Relaxed structures from a DFT study of interstitial H near the interface of amorphous HfO2 on amorphous InGa3Zn2O8

They can include metastable forms and reference structures, such as a clean host or a free molecule. Learned potentials proposed many of the starting structures, and made any amorphous part.

A periodic cell (Ga30HHf40In10O160Zn20, charge -1), relaxed in r2SCAN:
261
Lattice="11 0 0 0 11 0 0 0 25.96" pbc="T T T"
Ga 0.856 4.837 0.21
O 0.614 1.308 0.323
Ga 1.827 9.312 0.572
O 4.248 10.983 0.626
O 4.507 5.728 0.682
O 0.664 7.907 0.708
O 10.252 5.791 0.944
O 3.479 8.454 0.898
Zn 4.756 1.882 0.999
In 9.71 2.45 1.085
O 7.66 9.978 1.315
Zn 7.271 0.873 1.731
O 1.834 5.48 1.688
O 7.169 5.873 1.7
Zn 7.078 7.974 1.808
In 9.75 9.851 1.868
O 0.997 10.333 1.896
Ga 1.376 1.28 2.109
O 3.131 2.017 2.145
O 6.224 2.607 2.109
Ga 4.501 9.773 2.089
Zn 5.753 4.555 2.161
O 0.556 3.025 2.341
Ga 0.507 6.76 2.267
O 9.076 7.793 2.265
O 9.309 0.883 2.461
O 8.848 3.715 2.532
Ga 8.882 5.589 2.535
In 3.462 6.763 2.486
Zn 2.652 3.824 2.704
O 5.23 8.073 2.845
O 5.737 0.056 2.97
O 1.689 7.873 3.123
O 4.244 4.904 3.362
O 3.307 10.165 3.436
O 10.581 5.784 3.547
Zn 4.021 0.998 3.704
Zn 7.572 2.8 3.66
Ga 1.474 9.671 3.736
Ga 0.175 4.056 3.877
O 1.165 0.757 4.025
O 10.309 9.653 3.983
O 8.151 6.079 4.255
In 10.081 0.812 4.528
O 1.907 4.253 4.538
In 9.077 7.954 4.487
Ga 6.738 10.666 4.457
O 7.118 8.896 4.638
Ga 5.465 7.9 4.709
O 7.998 1.019 4.911
O 3.433 6.886 4.863
O 10.22 2.984 5.023
O 6.553 3.596 5.037
O 3.681 1.986 5.248
Ga 3.468 5.042 5.175
Ga 7.205 5.199 5.531
O 1.618 9.324 5.591
O 5.879 6.442 5.708
O 5.879 0.23 5.983
In 1.906 1.25 6.022
Ga 2.754 8.023 6.127
Zn 5.066 2.903 6.162
O 4.573 8.691 6.329
O 9.736 7.92 6.457
O 10.829 0.349 6.557
Zn 0.014 9.338 6.695
Ga 7.461 1.109 6.771
Ga 10.447 3.417 6.801
O 4.075 4.525 6.854
Ga 4.743 10.374 7.12
O 1.078 2.704 7.3
O 7.922 5.201 7.255
O 10.53 5.176 7.269
O 3.041 0.028 7.407
Zn 5.658 7.234 7.414
O 6.315 2.336 7.563
O 9.102 2.326 7.578
Ga 9.124 6.619 7.61
O 2.041 7.444 7.724
O 8.329 10.767 7.795
Ga 9.945 0.647 8.23
O 7.404 7.65 8.249
Zn 0.942 5.881 8.255
O 5.78 10.407 8.629
In 7.697 3.619 8.662
O 0.388 9.848 8.674
Ga 4.214 4.657 8.787
O 4.559 6.646 8.896
Ga 7.455 9.429 8.862
Ga 2.203 10.344 8.906
Zn 1.762 2.651 9.022
Zn 5.471 1.518 9.165
O 3.774 2.856 9.16
O 10.21 6.912 9.211
Ga 2.862 7.395 9.456
O 6.021 4.606 9.648
O 2.37 5.468 9.605
O 3.471 9.183 9.593
O 1.964 0.778 10.001
Ga 10.722 8.691 10.004
O 9.914 1.043 10.082
O 7.183 2.044 10.07
O 8.954 9.351 10.15
In 6.349 6.65 10.183
O 8.875 4.164 10.461
O 6.435 8.837 10.508
O 1.345 7.856 10.612
Ga 9.568 5.882 10.669
Ga 4.875 9.894 10.682
O 4.885 0.716 10.817
O 1.13 3.145 10.775
Ga 8.288 0.92 11.01
Zn 0.492 0.462 11.162
In 3.344 2.002 11.195
O 8.167 6.865 11.217
Ga 1.849 4.815 11.392
Zn 7.179 3.478 11.505
O 3.545 4.036 11.699
O 10.991 5.348 11.696
Ga 7.966 8.801 11.698
O 5.1 6.702 11.878
O 0.102 9.632 11.881
In 10.244 3.139 11.97
O 7.694 10.679 12.235
O 4.51 9.383 12.406
O 8.312 2.105 12.51
Ga 4.75 5.075 12.507
Ga 1.151 8.077 12.494
O 2.123 6.364 12.832
O 10.993 1.322 12.867
O 2.846 0.979 12.954
O 6.246 4.128 12.988
Zn 5.699 8.078 13.186
O 1.332 3.781 13.343
O 10.61 7.441 13.431
O 7.597 8.265 13.405
Zn 10.36 10.413 13.47
Zn 3.45 10.246 13.639
O 9.737 4.189 13.803
Hf 0.258 5.543 13.852
Hf 7.424 0.824 14.061
Hf 1.587 2.009 14.071
O 2.122 8.646 14.079
O 4.298 5.249 14.367
Zn 8.945 7.494 14.524
O 5.741 2.026 14.696
Hf 3.189 6.933 14.684
O 8.902 10.68 14.741
Hf 5.722 4.017 15.026
O 4.934 7.948 14.979
O 0.476 10.712 15.086
O 8.495 2.147 15.333
O 6.113 10.618 15.284
O 1.67 5.69 15.358
O 3.075 2.489 15.499
O 7.311 5.067 15.595
O 10.076 5.961 15.614
O 3.289 10.603 15.554
O 0.469 2.123 15.771
Hf 9.122 4.107 15.771
Hf 9.946 0.835 16.096
Hf 4.609 0.999 16.093
Hf 1.581 9.448 16.15
O 7.968 7.894 16.157
Hf 6.181 8.863 16.404
O 2.733 7.668 16.596
O 0.006 8.102 16.722
O 5.423 3.923 17.038
O 10.96 4.092 17.024
Hf 1.84 2.969 17.14
Hf 0.69 6.196 17.059
O 5.495 7.152 17.545
O 10.084 10.375 17.509
O 5.94 1.183 17.614
O 8.449 4.263 17.706
Hf 9.145 8.489 17.741
Hf 6.849 5.588 17.799
O 9.518 1.814 17.887
O 3.489 1.855 17.89
O 4.952 9.669 17.945
O 7.492 9.687 17.92
O 2.105 10.082 17.929
O 2.189 4.799 18.005
Hf 3.731 8.021 18.407
O 1.037 1.774 18.579
O 8.232 6.838 18.691
Hf 5.273 2.821 18.802
Hf 10.057 3.62 18.871
O 10.759 5.741 18.892
O 1.686 7.454 18.933
Hf 6.399 10.923 19.205
Hf 10.063 0.398 19.255
Hf 2.653 0.505 19.315
O 6.087 4.732 19.431
O 10.178 8.434 19.53
O 3.845 6.409 19.677
O 6.915 2.063 19.785
Hf 1.784 5.58 19.904
O 4.611 0.909 19.985
O 3.244 9.364 20.084
O 8.854 4.504 20.239
O 0.753 10.767 20.212
O 8.366 10.779 20.155
O 0.717 3.886 20.315
O 4.171 3.425 20.427
Hf 9.464 6.477 20.402
Hf 1.071 8.743 20.407
O 9.833 2.069 20.463
O 6.112 9.752 20.959
O 2.344 1.603 21.132
Hf 4.742 5.293 21.191
O 0.412 6.816 21.237
Hf 7.619 3.237 21.265
O 8.128 7.734 21.345
Hf 0.533 2.282 21.529
O 2.638 5.565 21.745
Hf 7.981 9.651 21.845
Hf 4.329 9.015 21.884
Hf 4.193 1.994 22.002
O 6.651 4.891 21.975
O 5.306 7.172 21.99
O 10.327 9.38 21.975
O 2.265 8.418 22.151
H 10.336 8.454 22.278
O 9.147 5.714 22.428
O 6.219 2.111 22.473
O 4.189 10.941 22.505
O 8.679 2.822 22.937
O 4.244 3.961 22.9
Hf 7.243 6.662 22.938
O 0.444 3.486 23.106
Hf 1.626 6.725 23.078
O 0.406 0.925 23.225
O 7.168 8.695 23.51
O 8.734 10.702 23.5
Hf 9.624 4.402 23.884
O 0.206 8.162 23.907
Hf 10.741 10.169 23.923
O 3.135 1.687 24.003
O 4.248 8.908 24.013
Hf 7.078 2.194 24.393
O 5.809 5.957 24.436
O 3.114 6.367 24.369
O 0.3 5.784 24.515
O 6.042 0.276 24.633
Hf 1.247 2.213 24.647
Hf 3.896 10.844 24.551
O 8.488 6.496 24.699
Hf 4.144 4.485 24.803
O 1.835 10.214 24.918
O 8.013 3.9 25.078
Hf 7.492 9.986 25.175
O 5.401 2.975 25.367
O 2.319 3.831 25.447
Hf 10.161 7.33 25.447
Hf 4.653 7.446 25.372
O 10.657 3.491 25.508
O 9.645 9.417 25.576
O 8.183 1.221 25.823
Zn 7.175 5.457 25.819
O 6.311 8.377 25.951

A periodic cell (Ga30HHf40In10O160Zn20, charge -1), relaxed in r2SCAN:
261
Lattice="11 0 0 0 11 0 0 0 25.96" pbc="T T T"
O 6.283 8.365 0.017
Ga 0.871 4.81 0.213
O 0.655 1.329 0.407
Ga 1.822 9.356 0.539
O 4.276 10.964 0.671
O 4.528 5.717 0.759
O 0.504 8.084 0.833
O 3.445 8.427 0.908
Zn 4.787 1.856 0.982
O 10.283 5.836 0.963
In 9.749 2.405 1.094
O 7.745 9.925 1.296
Zn 7.301 0.81 1.698
O 1.837 5.495 1.689
O 7.194 5.839 1.718
Zn 7.099 7.949 1.769
In 9.826 9.777 1.794
O 1.076 10.356 1.949
Ga 1.431 1.284 2.137
O 6.226 2.6 2.149
Zn 5.71 4.554 2.066
Ga 4.506 9.741 2.084
O 3.185 2.012 2.195
Ga 0.509 6.766 2.263
O 0.617 3.028 2.395
O 9.039 7.762 2.355
O 9.36 0.826 2.47
Ga 8.915 5.597 2.523
In 3.477 6.744 2.455
O 8.923 3.705 2.558
Zn 2.643 3.825 2.709
O 5.24 8.055 2.862
O 5.799 0.025 2.97
O 1.72 7.835 3.158
O 4.25 4.88 3.392
O 3.372 10.137 3.495
Zn 7.558 2.859 3.608
O 10.607 5.79 3.574
Zn 4.082 0.986 3.702
Ga 1.524 9.641 3.733
Ga 0.175 4.06 3.891
O 10.333 9.62 3.981
O 1.193 0.745 4.073
O 8.191 6.027 4.295
In 10.101 0.773 4.494
In 9.076 7.932 4.491
Ga 6.765 10.624 4.463
O 1.907 4.246 4.588
Ga 5.455 7.859 4.712
O 7.111 8.86 4.706
O 8.037 0.945 4.937
O 3.477 6.883 4.886
O 10.251 2.948 5.033
O 6.63 3.53 5.108
Ga 3.475 5.034 5.17
O 3.708 1.949 5.268
Ga 7.226 5.17 5.549
O 1.635 9.307 5.6
O 5.898 6.41 5.72
O 5.879 0.22 5.968
In 1.919 1.241 6.016
Ga 2.766 8.008 6.133
Zn 5.078 2.889 6.168
O 4.584 8.673 6.349
O 9.748 7.888 6.459
O 10.823 0.316 6.556
Zn 0.022 9.31 6.677
Ga 7.461 1.092 6.758
Ga 10.451 3.385 6.801
O 4.087 4.51 6.848
Ga 4.749 10.366 7.108
O 1.067 2.645 7.313
O 10.54 5.132 7.299
O 7.942 5.178 7.277
O 3.042 0.009 7.396
Zn 5.666 7.213 7.415
O 6.318 2.303 7.572
O 9.095 2.302 7.567
Ga 9.123 6.605 7.622
O 2.041 7.418 7.716
O 8.319 10.739 7.778
Ga 9.933 0.615 8.206
O 7.411 7.636 8.227
Zn 0.931 5.87 8.286
O 5.782 10.393 8.614
In 7.697 3.59 8.673
O 0.397 9.812 8.658
Ga 4.209 4.653 8.781
O 4.55 6.644 8.886
Ga 7.451 9.408 8.855
Ga 2.202 10.329 8.898
Zn 1.77 2.653 9.024
Zn 5.464 1.523 9.177
O 3.772 2.856 9.152
O 10.208 6.895 9.21
Ga 2.855 7.38 9.455
O 6.014 4.609 9.584
O 2.372 5.456 9.604
O 3.467 9.168 9.574
O 1.949 0.771 9.966
O 9.912 0.993 10.036
Ga 10.724 8.69 10.02
O 7.18 2.031 10.079
O 8.948 9.32 10.13
In 6.326 6.63 10.194
O 8.866 4.154 10.437
O 6.43 8.822 10.481
O 1.343 7.837 10.602
Ga 9.558 5.864 10.675
Ga 4.873 9.882 10.673
O 4.835 0.705 10.782
O 1.131 3.139 10.76
Ga 8.311 0.921 11.017
Zn 0.496 0.452 11.148
In 3.309 1.997 11.214
O 8.15 6.85 11.181
Ga 1.84 4.8 11.426
Zn 7.208 3.461 11.539
O 3.54 4.027 11.69
O 10.976 5.326 11.686
Ga 7.956 8.795 11.693
O 5.071 6.696 11.863
O 0.087 9.61 11.854
In 10.261 3.147 12.029
O 7.69 10.669 12.21
O 4.529 9.379 12.39
O 8.335 2.1 12.495
Ga 4.721 5.078 12.531
Ga 1.135 8.043 12.498
O 10.958 1.291 12.812
O 2.107 6.324 12.824
O 2.782 0.933 12.918
O 6.226 4.133 12.956
Zn 5.691 8.062 13.207
O 1.267 3.719 13.33
O 10.581 7.416 13.394
O 7.597 8.229 13.382
Zn 10.363 10.411 13.468
Zn 3.461 10.226 13.631
O 9.691 4.213 13.802
Hf 0.236 5.531 13.876
Hf 7.39 0.799 14.093
Hf 1.538 1.932 14.113
O 2.103 8.628 14.055
O 4.292 5.254 14.375
Zn 8.903 7.443 14.566
O 5.7 2.025 14.689
Hf 3.166 6.936 14.727
O 8.917 10.686 14.73
Hf 5.738 4.021 15.034
O 4.901 7.955 14.971
O 0.535 10.838 15.043
O 8.432 2.146 15.328
O 6.113 10.617 15.272
O 1.642 5.681 15.372
O 3 2.441 15.493
O 3.299 10.583 15.515
O 7.319 5.078 15.565
O 10.05 5.976 15.603
O 0.353 2.24 15.746
Hf 9.124 4.098 15.811
Hf 9.918 0.874 16.105
Hf 4.577 1.005 16.116
O 7.916 7.889 16.176
Hf 1.553 9.485 16.153
Hf 6.135 8.866 16.459
O 2.666 7.692 16.61
O 10.968 8.146 16.684
O 5.384 3.933 17.001
O 10.943 4.161 17.051
Hf 0.675 6.255 17.092
Hf 1.806 3.032 17.153
O 10.084 10.414 17.495
O 5.925 1.208 17.606
O 5.429 7.2 17.553
O 8.41 4.3 17.7
Hf 6.821 5.665 17.791
Hf 9.125 8.512 17.765
O 3.473 1.897 17.892
O 9.481 1.872 17.868
O 4.911 9.73 17.948
O 7.468 9.711 17.91
O 2.162 10.141 17.865
O 2.168 4.867 18.023
O 1.014 1.845 18.549
Hf 3.604 8.133 18.486
O 8.2 6.863 18.677
Hf 5.259 2.849 18.79
Hf 10.034 3.683 18.894
O 10.714 5.801 18.884
O 1.622 7.569 19.014
Hf 6.354 10.93 19.221
Hf 9.983 0.449 19.253
Hf 2.62 0.517 19.331
O 6.005 4.808 19.383
O 10.104 8.435 19.548
O 3.81 6.517 19.725
O 6.895 2.109 19.781
Hf 1.753 5.687 19.921
O 4.594 0.933 19.994
O 3.184 9.498 20.137
O 0.685 10.806 20.092
O 8.296 10.821 20.141
O 8.809 4.55 20.242
O 0.674 3.942 20.305
O 4.195 3.413 20.437
Hf 9.438 6.527 20.443
O 9.805 2.121 20.468
Hf 0.897 8.853 20.739
O 6.079 9.69 20.889
O 2.314 1.619 21.154
Hf 4.731 5.298 21.161
Hf 7.642 3.219 21.281
O 0.379 6.768 21.288
O 7.974 7.642 21.306
Hf 0.522 2.356 21.539
O 2.631 5.416 21.719
Hf 8.015 9.606 21.814
Hf 4.343 8.983 21.881
O 10.088 9.351 21.883
Hf 4.206 1.976 21.988
O 6.636 4.855 21.96
O 5.292 7.12 22.057
O 2.467 8.106 22.062
H 1.232 9.995 22.343
O 6.238 2.096 22.495
O 9.135 5.696 22.47
O 4.228 10.93 22.523
O 8.721 2.802 22.949
O 4.27 3.928 22.913
Hf 7.226 6.625 22.938
O 0.504 3.544 23.13
Hf 1.655 6.596 23.061
O 0.289 1.036 23.269
O 7.161 8.661 23.502
O 8.618 10.756 23.451
Hf 10.752 10.116 23.6
Hf 9.65 4.383 23.889
O 0.394 8.137 23.904
O 3.158 1.694 24.014
O 4.257 8.897 24.033
Hf 7.131 2.154 24.388
O 3.131 6.285 24.41
O 5.81 5.914 24.49
Hf 3.932 10.847 24.548
O 0.323 5.75 24.554
O 6.079 0.278 24.705
Hf 1.262 2.158 24.669
O 8.506 6.549 24.736
Hf 4.16 4.426 24.788
O 1.925 10.306 24.954
O 8.021 3.903 25.058
Hf 7.532 9.924 25.114
Hf 4.644 7.419 25.348
Hf 10.229 7.36 25.35
O 5.442 2.951 25.406
O 9.637 9.392 25.437
O 10.669 3.472 25.536
O 2.339 3.792 25.497
Zn 7.23 5.468 25.819
O 8.223 1.266 25.899

A periodic cell (Ga30HHf40In10O160Zn20, charge -1), relaxed in r2SCAN:
261
Lattice="11 0 0 0 11 0 0 0 25.96" pbc="T T T"
O 6.2 8.419 0.004
Ga 0.826 4.89 0.111
O 0.575 1.368 0.45
Ga 1.744 9.395 0.506
O 4.346 0.008 0.684
O 4.468 5.75 0.751
O 0.401 8.142 0.805
O 10.216 5.891 0.873
O 3.379 8.478 0.897
Zn 4.772 1.907 1.005
In 9.747 2.46 1.113
O 7.652 9.964 1.294
O 1.776 5.532 1.618
Zn 7.268 0.848 1.698
O 7.129 5.858 1.718
Zn 7.04 7.977 1.751
In 9.762 9.817 1.807
O 1.053 10.383 1.964
Zn 5.652 4.592 2.076
Ga 4.477 9.777 2.09
Ga 1.396 1.295 2.163
O 3.145 2.038 2.189
O 6.197 2.649 2.156
Ga 0.446 6.805 2.184
O 0.585 3.043 2.429
In 3.411 6.774 2.443
O 8.956 7.788 2.361
O 9.302 0.868 2.49
Ga 8.87 5.657 2.49
O 8.904 3.76 2.554
Zn 2.558 3.861 2.68
O 5.19 8.077 2.851
O 5.763 0.07 3.004
O 1.664 7.844 3.129
O 4.177 4.901 3.374
O 10.566 5.835 3.517
O 3.341 10.161 3.504
Zn 7.539 2.911 3.596
Zn 4.053 1.018 3.704
Ga 1.495 9.645 3.721
Ga 0.107 4.108 3.887
O 10.285 9.639 3.983
O 1.156 0.761 4.092
O 8.172 6.034 4.301
In 10.066 0.795 4.499
In 9.031 7.949 4.49
Ga 6.731 10.643 4.481
O 1.843 4.298 4.585
Ga 5.411 7.867 4.703
O 7.061 8.873 4.717
O 3.449 6.906 4.877
O 8.014 0.943 4.971
O 10.199 2.981 5.035
O 6.607 3.542 5.111
Ga 3.425 5.05 5.16
O 3.673 1.983 5.269
Ga 7.201 5.185 5.551
O 1.598 9.308 5.592
O 5.868 6.421 5.715
O 5.848 0.236 5.992
In 1.896 1.252 6.018
Ga 2.737 8.022 6.133
Zn 5.055 2.905 6.169
O 4.553 8.68 6.359
O 9.712 7.902 6.462
O 10.798 0.329 6.57
Zn 10.987 9.325 6.669
Ga 7.432 1.1 6.774
Ga 10.428 3.399 6.799
O 4.053 4.528 6.841
Ga 4.725 10.368 7.122
O 1.044 2.661 7.312
O 10.52 5.146 7.3
O 7.92 5.189 7.282
O 3.017 0.013 7.394
Zn 5.646 7.227 7.409
O 6.296 2.321 7.583
O 9.079 2.317 7.583
Ga 9.11 6.609 7.622
O 2.027 7.417 7.719
O 8.291 10.756 7.806
Ga 9.91 0.633 8.212
O 7.39 7.639 8.24
Zn 0.923 5.869 8.279
O 5.756 10.386 8.634
In 7.682 3.6 8.678
O 0.385 9.799 8.66
Ga 4.195 4.659 8.773
O 4.541 6.649 8.889
Ga 7.438 9.41 8.866
Ga 2.181 10.327 8.892
Zn 1.757 2.654 9.017
O 3.758 2.862 9.15
Zn 5.451 1.536 9.187
O 10.196 6.891 9.216
Ga 2.845 7.381 9.453
O 6 4.612 9.589
O 2.365 5.454 9.602
O 3.447 9.171 9.575
O 1.933 0.769 9.96
O 9.907 0.996 10.045
Ga 10.717 8.676 10.016
O 7.173 2.034 10.09
O 8.945 9.316 10.136
In 6.322 6.633 10.189
O 8.865 4.15 10.444
O 6.427 8.825 10.495
O 1.335 7.822 10.609
Ga 9.557 5.86 10.684
Ga 4.864 9.888 10.66
O 4.827 0.711 10.79
O 1.138 3.136 10.764
Ga 8.307 0.921 11.021
Zn 0.488 0.431 11.146
In 3.29 1.995 11.209
O 8.146 6.845 11.19
Ga 1.847 4.8 11.421
Zn 7.217 3.462 11.545
O 3.545 4.02 11.699
O 10.976 5.315 11.696
Ga 7.958 8.792 11.697
O 5.074 6.679 11.869
O 0.086 9.593 11.868
In 10.267 3.141 12.033
O 7.706 10.667 12.222
O 4.518 9.367 12.377
O 8.34 2.098 12.507
Ga 4.737 5.059 12.539
Ga 1.137 8.029 12.502
O 10.957 1.279 12.81
O 2.114 6.31 12.829
O 2.773 0.914 12.907
O 6.254 4.136 12.974
Zn 5.692 8.059 13.186
O 1.277 3.701 13.334
O 10.591 7.391 13.414
O 7.599 8.227 13.39
Zn 10.375 10.406 13.475
Zn 3.46 10.217 13.622
O 9.706 4.195 13.824
Hf 0.258 5.505 13.89
Hf 7.421 0.797 14.098
Hf 1.538 1.91 14.111
O 2.11 8.609 14.06
O 4.321 5.234 14.39
Zn 8.925 7.421 14.541
O 5.729 2.023 14.706
Hf 3.189 6.915 14.719
O 8.94 10.668 14.745
Hf 5.784 4.017 15.049
O 4.929 7.934 14.965
O 0.57 10.842 15.05
O 6.138 10.605 15.253
O 8.455 2.122 15.354
O 1.677 5.652 15.382
O 3.007 2.399 15.485
O 3.322 10.556 15.514
O 7.377 5.045 15.605
O 10.097 5.933 15.634
O 0.332 2.26 15.73
Hf 9.185 4.053 15.844
Hf 9.948 0.85 16.122
Hf 4.613 0.973 16.114
Hf 1.579 9.463 16.149
O 7.963 7.853 16.161
Hf 6.182 8.852 16.419
O 2.713 7.671 16.6
O 0.011 8.107 16.689
O 5.422 3.959 17.026
Hf 1.841 3.012 17.139
O 10.986 4.132 17.1
Hf 0.714 6.214 17.107
O 10.158 10.373 17.495
O 5.977 1.214 17.592
O 5.503 7.187 17.556
O 8.47 4.264 17.747
Hf 9.153 8.485 17.735
Hf 6.881 5.624 17.807
O 9.53 1.82 17.899
O 3.529 1.886 17.868
O 4.96 9.726 17.881
O 7.519 9.702 17.874
O 2.187 10.091 17.874
O 2.212 4.833 18.025
Hf 3.703 8.087 18.442
O 1.081 1.8 18.518
O 8.258 6.841 18.692
Hf 5.299 2.842 18.796
Hf 10.091 3.636 18.939
O 10.773 5.765 18.936
O 1.668 7.512 18.977
Hf 6.429 10.94 19.203
Hf 10.07 0.388 19.27
Hf 2.712 0.505 19.293
O 6.125 4.755 19.431
O 10.146 8.424 19.523
O 3.854 6.453 19.662
O 6.942 2.102 19.787
Hf 1.792 5.623 19.939
O 4.66 0.941 19.969
O 3.313 9.442 20.065
O 0.826 10.801 20.111
O 8.357 10.789 20.119
O 0.763 3.886 20.342
O 8.908 4.523 20.324
O 4.205 3.447 20.424
O 9.915 2.054 20.45
Hf 9.468 6.51 20.48
Hf 0.978 8.795 20.5
O 6.143 9.731 20.875
O 2.392 1.576 21.121
Hf 4.748 5.339 21.189
Hf 7.574 3.291 21.282
O 0.405 6.811 21.298
O 8.037 7.67 21.325
Hf 0.591 2.247 21.547
O 2.674 5.612 21.75
Hf 8.084 9.602 21.815
O 10.334 9.562 21.801
Hf 4.402 9.06 21.88
Hf 4.222 2.02 22.003
O 6.64 4.939 22.001
O 5.256 7.178 22.029
O 2.32 8.445 22.073
O 6.228 2.161 22.503
O 4.295 10.98 22.535
O 9.12 5.763 22.564
O 8.716 2.785 22.881
O 4.244 3.981 22.89
Hf 7.22 6.719 23.015
O 0.527 3.432 23.133
Hf 1.661 6.815 23.083
O 0.39 0.91 23.239
O 6.938 8.783 23.407
O 8.601 10.769 23.458
H 9.395 8.388 23.595
Hf 10.591 10.086 23.685
Hf 9.703 4.311 23.806
O 3.201 1.745 23.995
O 4.155 8.935 24.038
O 0.646 8.354 24.112
Hf 7.121 2.216 24.406
O 0.257 5.84 24.424
O 3.074 6.319 24.419
O 5.741 5.957 24.48
Hf 3.972 10.893 24.577
O 6.111 0.328 24.72
Hf 1.284 2.084 24.7
Hf 4.116 4.46 24.779
O 8.288 6.772 24.863
O 8.023 3.993 24.955
Hf 7.481 9.906 25.108
O 1.985 10.542 25.062
Hf 10.138 7.463 25.23
O 5.431 3.01 25.407
Hf 4.574 7.456 25.361
O 10.665 3.502 25.503
O 2.295 3.806 25.46
O 9.613 9.56 25.578
Zn 7.188 5.477 25.818
O 8.21 1.39 25.925
